Relaxed structures: F-43m ZnSe(100) on R-3m NaN3(01-12)

6 cells of ZnSe(100) on 5 of NaN3(01-12), with [010] along [01-1-1]; the film is strained by +4.9% and −2.9% in the plane and −0.9% along its normal. The learned potential PET-MAD placed the film on the substrate, for up to three pairs of terminations. DFT then relaxed up to 6 Å on each side of the interface, with the rest of the substrate held and the rest of the film rigid, and the same atoms of each slab alone.

The interface (105 N, 35 Na, 42 Se and 42 Zn atoms), relaxed in r2SCAN+rVV10:
224
Lattice="0 5.4821 0 -17.7573 0 0 0 0 51.2" pbc="T T F"
N -15.996 2.361 6.815
N -12.444 2.361 6.815
N -8.893 2.361 6.815
N -5.342 2.361 6.815
N -1.79 2.361 6.815
N -15.991 1.232 7.108
N -12.44 1.232 7.108
N -8.888 1.232 7.108
N -5.337 1.232 7.108
N -1.785 1.232 7.108
Na -14.216 3.949 7.15
Na -10.665 3.949 7.15
Na -7.113 3.949 7.15
Na -3.562 3.949 7.15
Na -0.01 3.949 7.15
N -15.987 0.091 7.403
N -12.436 0.091 7.403
N -8.885 0.091 7.403
N -5.333 0.091 7.403
N -1.782 0.091 7.403
N -14.216 3.57 9.591
N -10.665 3.57 9.591
N -7.114 3.57 9.591
N -3.562 3.57 9.591
N -0.011 3.57 9.591
Na -15.985 5.209 9.926
Na -12.434 5.209 9.926
Na -8.883 5.209 9.926
Na -5.331 5.209 9.926
Na -1.78 5.209 9.926
N -14.21 2.465 9.974
N -10.659 2.465 9.974
N -7.107 2.465 9.974
N -3.556 2.465 9.974
N -0.004 2.465 9.974
N -17.755 1.359 10.362
N -14.203 1.359 10.362
N -10.652 1.359 10.362
N -7.1 1.359 10.362
N -3.549 1.359 10.362
N -15.982 4.715 12.367
N -12.43 4.715 12.367
N -8.879 4.715 12.367
N -5.327 4.715 12.367
N -1.776 4.715 12.367
Na -14.206 0.881 12.807
Na -10.654 0.881 12.807
Na -7.103 0.881 12.807
Na -3.551 0.881 12.807
Na 0 0.881 12.807
N -15.982 3.622 12.807
N -12.43 3.622 12.807
N -8.879 3.622 12.807
N -5.327 3.622 12.807
N -1.776 3.622 12.807
N -15.982 2.528 13.248
N -12.43 2.528 13.248
N -8.879 2.528 13.248
N -5.327 2.528 13.248
N -1.776 2.528 13.248
N -14.206 0.383 15.219
N -10.654 0.383 15.219
N -7.103 0.383 15.219
N -3.551 0.383 15.219
N 0 0.383 15.219
Na -15.982 2.031 15.66
Na -12.43 2.031 15.66
Na -8.879 2.031 15.66
Na -5.327 2.031 15.66
Na -1.776 2.031 15.66
N -14.206 4.772 15.66
N -10.654 4.772 15.66
N -7.103 4.772 15.66
N -3.551 4.772 15.66
N 0 4.772 15.66
N -14.206 3.679 16.101
N -10.654 3.679 16.101
N -7.103 3.679 16.101
N -3.551 3.679 16.101
N 0 3.679 16.101
N -15.982 1.534 18.071
N -12.43 1.534 18.071
N -8.879 1.534 18.071
N -5.327 1.534 18.071
N -1.776 1.534 18.071
N -15.982 0.44 18.512
N -12.43 0.44 18.512
N -8.879 0.44 18.512
N -5.327 0.44 18.512
N -1.776 0.44 18.512
Na -14.206 3.181 18.512
Na -10.654 3.181 18.512
Na -7.103 3.181 18.512
Na -3.551 3.181 18.512
Na 0 3.181 18.512
N -15.982 4.829 18.953
N -12.43 4.829 18.953
N -8.879 4.829 18.953
N -5.327 4.829 18.953
N -1.776 4.829 18.953
N -14.236 2.659 20.94
N -10.639 2.643 20.95
N -7.079 2.68 20.963
N -3.525 2.694 20.968
N -0.032 2.765 20.976
N -0.021 1.651 21.346
Na -12.431 4.288 21.34
N -10.673 1.54 21.357
N -14.184 1.566 21.369
N -7.064 1.578 21.366
Na -8.88 4.329 21.369
Na -15.961 4.368 21.366
Na -5.297 4.35 21.397
Na -1.805 4.42 21.377
N -3.553 1.648 21.503
N -0.011 0.538 21.716
N -10.706 0.443 21.764
N -14.133 0.478 21.799
N -7.048 0.477 21.769
N -3.579 0.604 22.039
N -5.273 3.736 23.823
N -12.434 3.795 23.763
N -15.976 3.944 23.772
N -8.871 3.884 23.78
N -1.787 4.089 23.832
N -8.918 2.725 23.992
N -15.914 2.799 24.043
Na -17.619 0.105 24.146
N -8.96 1.583 24.202
N -12.387 2.713 24.189
Na -7.21 5.442 24.227
Na -14.199 0.001 24.319
N -15.854 1.671 24.323
N -5.41 2.669 24.265
N -1.564 3.027 24.26
Na -10.613 5.402 24.293
Na -3.555 0.083 24.598
N -12.347 1.633 24.666
N -1.353 1.96 24.714
N -5.549 1.603 24.766
Zn -12.394 1.82 26.834
Zn -6.284 1.826 26.845
Zn -0.737 1.947 26.806
Se -8.006 0.377 27.306
Se -16.799 3.408 27.312
Se -10.814 3.425 27.301
Se -14.041 0.319 27.379
Se -2.226 0.316 27.437
Se -4.826 3.488 27.445
Zn -15.419 1.893 28.735
Zn -9.421 1.9 28.706
Zn -3.534 1.897 28.843
Zn -12.402 4.599 28.816
Zn -0.564 4.596 28.846
Zn -6.493 4.643 28.851
Se -16.85 0.524 30.199
Se -10.913 0.541 30.159
Se -5.024 0.543 30.242
Se -13.902 3.219 30.181
Se -7.984 3.244 30.19
Se -2.041 3.235 30.244
Zn -12.405 1.876 31.588
Zn -6.51 1.903 31.614
Zn -0.559 1.869 31.617
Zn -15.361 4.619 31.583
Zn -9.461 4.635 31.581
Zn -3.534 4.628 31.603
Se -13.891 0.514 32.992
Se -7.972 0.514 32.992
Se -2.053 0.514 32.992
Se -16.851 3.255 32.992
Se -10.932 3.255 32.992
Se -5.013 3.255 32.992
Zn -15.371 1.885 34.391
Zn -9.452 1.885 34.391
Zn -3.533 1.885 34.391
Zn -12.411 4.626 34.391
Zn -6.492 4.626 34.391
Zn -0.573 4.626 34.391
Se -16.851 0.514 35.79
Se -10.932 0.514 35.79
Se -5.013 0.514 35.79
Se -13.891 3.255 35.79
Se -7.972 3.255 35.79
Se -2.053 3.255 35.79
Zn -12.411 1.885 37.19
Zn -6.492 1.885 37.19
Zn -0.573 1.885 37.19
Zn -15.371 4.626 37.19
Zn -9.452 4.626 37.19
Zn -3.533 4.626 37.19
Se -13.891 0.514 38.589
Se -7.972 0.514 38.589
Se -2.053 0.514 38.589
Se -16.851 3.255 38.589
Se -10.932 3.255 38.589
Se -5.013 3.255 38.589
Zn -15.371 1.885 39.988
Zn -9.452 1.885 39.988
Zn -3.533 1.885 39.988
Zn -12.411 4.626 39.988
Zn -6.492 4.626 39.988
Zn -0.573 4.626 39.988
Se -16.849 0.53 41.385
Se -10.93 0.53 41.385
Se -5.011 0.53 41.385
Se -13.893 3.24 41.385
Se -7.974 3.24 41.385
Se -2.055 3.24 41.385
Zn -12.41 1.888 42.821
Zn -6.491 1.888 42.821
Zn -0.572 1.888 42.821
Zn -15.37 4.627 42.781
Zn -9.451 4.627 42.781
Zn -3.531 4.627 42.781
Se -13.746 0.346 44.248
Se -7.827 0.346 44.248
Se -1.908 0.346 44.248
Se -16.997 3.433 44.249
Se -11.078 3.433 44.249
Se -5.159 3.433 44.249
Zn -15.372 1.89 44.361
Zn -9.453 1.89 44.361
Zn -3.534 1.89 44.361

The strained slab of F-43m ZnSe(100) alone (42 Se and 42 Zn atoms), relaxed in r2SCAN+rVV10:
84
Lattice="0 5.4821 0 -17.7573 0 0 0 0 30.24" pbc="T T F"
Zn -12.403 1.886 6.551
Zn -6.485 1.887 6.552
Zn -0.559 1.887 6.553
Se -14.029 0.342 6.664
Se -8.109 0.341 6.664
Se -2.187 0.343 6.664
Se -16.691 3.431 6.664
Se -10.775 3.428 6.663
Se -4.857 3.427 6.665
Zn -15.364 1.882 8.093
Zn -9.445 1.882 8.092
Zn -3.526 1.882 8.092
Zn -12.403 4.625 8.131
Zn -6.484 4.625 8.132
Zn -0.563 4.625 8.132
Se -16.846 0.529 9.532
Se -10.927 0.529 9.53
Se -5.008 0.529 9.531
Se -13.878 3.236 9.529
Se -7.96 3.236 9.529
Se -2.04 3.236 9.528
Zn -12.403 1.882 10.935
Zn -6.484 1.883 10.935
Zn -0.565 1.883 10.935
Zn -15.362 4.622 10.917
Zn -9.443 4.623 10.917
Zn -3.523 4.622 10.917
Se -13.884 0.512 12.32
Se -7.965 0.512 12.32
Se -2.045 0.512 12.32
Se -16.843 3.253 12.32
Se -10.924 3.253 12.32
Se -5.005 3.253 12.32
Zn -15.363 1.883 13.719
Zn -9.444 1.883 13.719
Zn -3.525 1.883 13.719
Zn -12.404 4.623 13.719
Zn -6.485 4.623 13.719
Zn -0.566 4.623 13.719
Se -16.843 0.512 15.119
Se -10.924 0.512 15.119
Se -5.005 0.512 15.119
Se -13.884 3.253 15.119
Se -7.965 3.253 15.119
Se -2.045 3.253 15.119
Zn -12.404 1.883 16.518
Zn -6.485 1.883 16.518
Zn -0.566 1.883 16.518
Zn -15.363 4.623 16.518
Zn -9.444 4.623 16.518
Zn -3.525 4.623 16.518
Se -13.884 0.512 17.917
Se -7.965 0.512 17.917
Se -2.045 0.512 17.917
Se -16.843 3.253 17.917
Se -10.924 3.253 17.917
Se -5.005 3.253 17.917
Zn -15.363 1.883 19.316
Zn -9.444 1.883 19.316
Zn -3.525 1.883 19.316
Zn -12.404 4.623 19.316
Zn -6.485 4.623 19.316
Zn -0.566 4.623 19.316
Se -16.841 0.528 20.713
Se -10.922 0.528 20.713
Se -5.003 0.528 20.713
Se -13.886 3.238 20.713
Se -7.967 3.238 20.713
Se -2.047 3.238 20.713
Zn -12.402 1.885 22.15
Zn -6.483 1.885 22.15
Zn -0.564 1.885 22.15
Zn -15.362 4.625 22.109
Zn -9.443 4.625 22.109
Zn -3.524 4.625 22.109
Se -13.738 0.344 23.577
Se -7.819 0.344 23.577
Se -1.9 0.344 23.577
Se -16.989 3.431 23.577
Se -11.07 3.431 23.577
Se -5.151 3.431 23.577
Zn -15.365 1.888 23.689
Zn -9.446 1.888 23.689
Zn -3.527 1.888 23.689

The interface (105 N, 35 Na, 42 Se and 42 Zn atoms), relaxed in r2SCAN+rVV10:
224
Lattice="0 5.4821 0 -17.7573 0 0 0 0 53.76" pbc="T T F"
N -15.996 2.361 6.807
N -12.444 2.361 6.807
N -8.893 2.361 6.807
N -5.342 2.361 6.807
N -1.79 2.361 6.807
N -15.991 1.232 7.099
N -12.44 1.232 7.099
N -8.888 1.232 7.099
N -5.337 1.232 7.099
N -1.785 1.232 7.099
Na -14.216 3.949 7.142
Na -10.665 3.949 7.142
Na -7.113 3.949 7.142
Na -3.562 3.949 7.142
Na -0.01 3.949 7.142
N -15.987 0.091 7.394
N -12.436 0.091 7.394
N -8.885 0.091 7.394
N -5.333 0.091 7.394
N -1.782 0.091 7.394
N -14.216 3.57 9.582
N -10.665 3.57 9.582
N -7.114 3.57 9.582
N -3.562 3.57 9.582
N -0.011 3.57 9.582
Na -15.985 5.209 9.917
Na -12.434 5.209 9.917
Na -8.883 5.209 9.917
Na -5.331 5.209 9.917
Na -1.78 5.209 9.917
N -14.21 2.465 9.966
N -10.659 2.465 9.966
N -7.107 2.465 9.966
N -3.556 2.465 9.966
N -0.004 2.465 9.966
N -17.755 1.359 10.353
N -14.203 1.359 10.353
N -10.652 1.359 10.353
N -7.1 1.359 10.353
N -3.549 1.359 10.353
N -15.982 4.715 12.358
N -12.43 4.715 12.358
N -8.879 4.715 12.358
N -5.327 4.715 12.358
N -1.776 4.715 12.358
Na -14.206 0.881 12.799
Na -10.654 0.881 12.799
Na -7.103 0.881 12.799
Na -3.551 0.881 12.799
Na 0 0.881 12.799
N -15.982 3.622 12.799
N -12.43 3.622 12.799
N -8.879 3.622 12.799
N -5.327 3.622 12.799
N -1.776 3.622 12.799
N -15.982 2.528 13.24
N -12.43 2.528 13.24
N -8.879 2.528 13.24
N -5.327 2.528 13.24
N -1.776 2.528 13.24
N -14.206 0.383 15.211
N -10.654 0.383 15.211
N -7.103 0.383 15.211
N -3.551 0.383 15.211
N 0 0.383 15.211
Na -15.982 2.031 15.652
Na -12.43 2.031 15.652
Na -8.879 2.031 15.652
Na -5.327 2.031 15.652
Na -1.776 2.031 15.652
N -14.206 4.772 15.652
N -10.654 4.772 15.652
N -7.103 4.772 15.652
N -3.551 4.772 15.652
N 0 4.772 15.652
N -14.206 3.679 16.092
N -10.654 3.679 16.092
N -7.103 3.679 16.092
N -3.551 3.679 16.092
N 0 3.679 16.092
N -15.982 1.534 18.063
N -12.43 1.534 18.063
N -8.879 1.534 18.063
N -5.327 1.534 18.063
N -1.776 1.534 18.063
N -15.982 0.44 18.504
N -12.43 0.44 18.504
N -8.879 0.44 18.504
N -5.327 0.44 18.504
N -1.776 0.44 18.504
Na -14.206 3.181 18.504
Na -10.654 3.181 18.504
Na -7.103 3.181 18.504
Na -3.551 3.181 18.504
Na 0 3.181 18.504
N -15.982 4.829 18.945
N -12.43 4.829 18.945
N -8.879 4.829 18.945
N -5.327 4.829 18.945
N -1.776 4.829 18.945
N -14.212 2.643 20.935
N -10.651 2.654 20.927
N -7.098 2.67 20.927
N -3.556 2.66 20.933
N -0.001 2.682 20.917
N -10.674 1.558 21.345
N -7.089 1.571 21.338
N -0.007 1.579 21.317
Na -8.878 4.323 21.342
N -14.188 1.552 21.368
N -3.553 1.569 21.364
Na -15.973 4.32 21.356
Na -12.433 4.271 21.41
Na -5.324 4.302 21.404
Na -1.782 4.308 21.372
N -7.08 0.473 21.749
N -0.013 0.477 21.716
N -14.165 0.463 21.801
N -10.695 0.463 21.763
N -3.55 0.478 21.796
N -8.872 3.873 23.738
N -16.011 3.865 23.774
N -1.758 3.867 23.832
N -5.335 3.859 23.915
N -12.424 3.811 23.952
Na -0.001 0.031 24.118
N -16.002 2.733 24.101
N -8.878 2.741 24.068
Na -14.195 0.012 24.235
Na -10.655 0.008 24.176
Na -7.116 0.02 24.18
Na -3.53 0.056 24.217
N -1.74 2.757 24.226
N -5.345 2.735 24.273
N -15.985 1.618 24.446
N -8.886 1.628 24.416
N -12.417 2.706 24.363
N -5.35 1.624 24.636
N -1.728 1.659 24.628
N -12.412 1.611 24.774
Se -3.523 4.13 26.923
Se -15.245 4.237 26.91
Se -9.224 4.362 26.908
Zn -14.018 3.331 28.621
Zn -8.126 3.334 28.638
Zn -2.186 3.333 28.602
Zn -16.231 5.391 28.624
Zn -10.328 5.39 28.63
Zn -4.426 5.391 28.608
Se -12.191 4.359 29.878
Se -6.285 4.36 29.89
Se -0.362 4.361 29.862
Se -15.142 1.608 29.97
Se -9.235 1.615 29.98
Se -3.305 1.595 29.954
Zn -13.65 0.23 31.344
Zn -7.728 0.235 31.346
Zn -1.819 0.227 31.339
Zn -16.686 2.964 31.319
Zn -10.758 2.971 31.337
Zn -4.837 2.959 31.314
Se -12.203 1.602 32.741
Se -6.279 1.606 32.741
Se -0.365 1.6 32.735
Se -15.169 4.335 32.712
Se -9.247 4.344 32.721
Se -3.329 4.332 32.714
Zn -16.643 0.23 34.122
Zn -10.724 0.23 34.122
Zn -4.805 0.23 34.122
Zn -13.684 2.971 34.122
Zn -7.764 2.971 34.122
Zn -1.845 2.971 34.122
Se -15.163 1.6 35.521
Se -9.244 1.6 35.521
Se -3.325 1.6 35.521
Se -12.204 4.341 35.521
Se -6.285 4.341 35.521
Se -0.366 4.341 35.521
Zn -13.684 0.23 36.92
Zn -7.764 0.23 36.92
Zn -1.845 0.23 36.92
Zn -16.643 2.971 36.92
Zn -10.724 2.971 36.92
Zn -4.805 2.971 36.92
Se -12.204 1.6 38.319
Se -6.285 1.6 38.319
Se -0.366 1.6 38.319
Se -15.163 4.341 38.319
Se -9.244 4.341 38.319
Se -3.325 4.341 38.319
Zn -16.643 0.23 39.719
Zn -10.724 0.23 39.719
Zn -4.805 0.23 39.719
Zn -13.684 2.971 39.719
Zn -7.764 2.971 39.719
Zn -1.845 2.971 39.719
Se -15.163 1.6 41.118
Se -9.244 1.6 41.118
Se -3.325 1.6 41.118
Se -12.204 4.341 41.118
Se -6.285 4.341 41.118
Se -0.366 4.341 41.118
Zn -13.707 0.238 42.508
Zn -7.788 0.238 42.508
Zn -1.869 0.238 42.508
Zn -16.619 2.963 42.51
Zn -10.7 2.963 42.51
Zn -4.781 2.963 42.51
Se -12.206 1.601 43.894
Se -6.286 1.601 43.894
Se -0.367 1.601 43.894
Se -15.162 4.343 43.956
Se -9.243 4.343 43.956
Se -3.324 4.343 43.956
Zn -13.32 3.33 45.227
Zn -7.401 3.33 45.227
Zn -1.482 3.33 45.227
Zn -17.001 5.365 45.224
Zn -11.082 5.365 45.224
Zn -5.163 5.365 45.224
Se -12.204 4.35 46.946
Se -6.285 4.35 46.946
Se -0.366 4.35 46.946

The strained slab of F-43m ZnSe(100) alone (42 Se and 42 Zn atoms), relaxed in r2SCAN+rVV10:
84
Lattice="0 5.4821 0 -17.7573 0 0 0 0 33.6" pbc="T T F"
Se -15.167 4.339 6.762
Se -9.251 4.341 6.763
Se -3.33 4.34 6.764
Zn -14.058 3.336 8.497
Zn -8.141 3.339 8.498
Zn -2.22 3.337 8.498
Zn -16.268 5.353 8.496
Zn -10.35 5.355 8.497
Zn -4.43 5.354 8.498
Se -15.164 1.602 9.838
Se -9.245 1.604 9.838
Se -3.326 1.603 9.839
Se -12.205 4.345 9.762
Se -6.286 4.345 9.763
Se -0.366 4.345 9.762
Zn -13.655 0.24 11.212
Zn -7.737 0.241 11.212
Zn -1.817 0.24 11.212
Zn -16.676 2.962 11.211
Zn -10.758 2.963 11.211
Zn -4.838 2.963 11.211
Se -12.206 1.601 12.619
Se -6.287 1.601 12.619
Se -0.368 1.601 12.619
Se -15.166 4.341 12.594
Se -9.247 4.341 12.594
Se -3.327 4.341 12.594
Zn -16.647 0.228 14.001
Zn -10.728 0.228 14.001
Zn -4.809 0.228 14.001
Zn -13.687 2.969 14.001
Zn -7.768 2.969 14.001
Zn -1.849 2.969 14.001
Se -15.167 1.599 15.4
Se -9.248 1.599 15.4
Se -3.329 1.599 15.4
Se -12.207 4.34 15.4
Se -6.288 4.34 15.4
Se -0.369 4.34 15.4
Zn -13.687 0.228 16.799
Zn -7.768 0.228 16.799
Zn -1.849 0.228 16.799
Zn -16.647 2.969 16.799
Zn -10.728 2.969 16.799
Zn -4.809 2.969 16.799
Se -12.207 1.599 18.198
Se -6.288 1.599 18.198
Se -0.369 1.599 18.198
Se -15.167 4.34 18.198
Se -9.248 4.34 18.198
Se -3.329 4.34 18.198
Zn -16.647 0.228 19.597
Zn -10.728 0.228 19.597
Zn -4.809 0.228 19.597
Zn -13.687 2.969 19.597
Zn -7.768 2.969 19.597
Zn -1.849 2.969 19.597
Se -15.167 1.599 20.996
Se -9.248 1.599 20.996
Se -3.329 1.599 20.996
Se -12.207 4.34 20.996
Se -6.288 4.34 20.996
Se -0.369 4.34 20.996
Zn -13.71 0.236 22.387
Zn -7.791 0.236 22.387
Zn -1.872 0.236 22.387
Zn -16.623 2.961 22.389
Zn -10.704 2.961 22.389
Zn -4.785 2.961 22.389
Se -12.209 1.599 23.772
Se -6.29 1.599 23.772
Se -0.371 1.599 23.772
Se -15.166 4.342 23.835
Se -9.246 4.342 23.835
Se -3.327 4.342 23.835
Zn -13.323 3.328 25.106
Zn -7.404 3.328 25.106
Zn -1.485 3.328 25.106
Zn -17.004 5.363 25.103
Zn -11.085 5.363 25.103
Zn -5.166 5.363 25.103
Se -12.208 4.349 26.825
Se -6.288 4.349 26.825
Se -0.369 4.349 26.825
